Relaxed point defects in In2Mo3O12 (Pbcn)

Each is one defect in a periodic cell, named by the atoms that it adds and removes. Nearby atoms may have rearranged, and its site needn't be the most stable one. Unless it was free, the lattice is the bulk crystal's, which may come from another functional.

One interstitial Cu atom (CuIn8Mo12O48, net moment 1 μB), relaxed in r2SCAN with the lattice free:
69
Lattice="-0.0337 9.6724 -0.0277 0.0352 -0.0279 9.7617 13.2709 9.5969 9.7824" pbc="T T T"
O 1.318 10.435 1.73
O 2.377 3.526 1.967
Mo 0.03 9.408 2.374
O 0.686 8.337 3.613
Mo 2.005 3.839 3.66
Mo 4.674 8.664 3.705
O 4.988 10.398 3.825
O 2.119 5.584 3.936
O 0.374 3.298 4.007
O 3.144 2.962 4.7
O 3.384 8.269 4.878
In 1.509 7.172 5.203
In 5.095 12.075 5.161
O 7.068 11.413 5.676
O 7.355 5.87 6.006
Cu 2.833 9.751 6.506
O 1.257 8.819 6.584
O 5.349 3.912 6.699
O 4.328 10.791 6.741
O 2.361 6.084 6.853
Mo 6.609 4.985 7.328
O 9.022 10.922 7.712
O 7.811 13.688 8.099
Mo 1.948 5.717 8.532
O 5.89 6.101 8.48
Mo 4.714 10.584 8.539
O 0.468 1.242 8.718
O 1.909 3.965 8.742
O 0.367 6.382 8.906
O 4.742 8.862 8.888
O 6.306 11.248 8.85
In 11.66 16.862 9.348
In 8.276 12.034 9.369
O 3.513 11.38 9.53
O 3.137 6.433 9.623
O 10.179 12.79 9.863
O 9.761 7.883 9.974
In 1.572 2.358 10.107
In 5.04 7.166 10.134
O 6.962 7.987 10.622
O 8.541 10.387 10.676
O 12.934 12.877 10.686
O 11.358 15.269 10.752
O 12.583 18.065 10.859
Mo 8.551 8.654 10.987
O 7.401 13.114 10.986
Mo 11.331 13.522 10.983
O 5.468 5.503 11.377
O 4.226 8.23 11.823
Mo 6.68 14.218 12.144
O 8.895 8.401 12.703
O 10.892 13.149 12.654
O 7.929 15.286 12.779
O 12.105 10.389 12.878
O 5.922 13.329 13.46
O 6.163 7.737 13.868
In 8.206 7.153 14.292
In 11.721 11.983 14.252
O 9.854 11.058 14.708
O 10.094 16.139 14.783
O 12.877 15.916 15.423
O 8.333 8.788 15.648
O 11.213 13.581 15.562
Mo 8.596 10.529 15.81
O 12.724 10.926 15.773
Mo 11.265 15.323 15.821
Mo 13.215 9.857 17.102
O 10.898 15.625 17.517
O 11.989 8.69 17.693
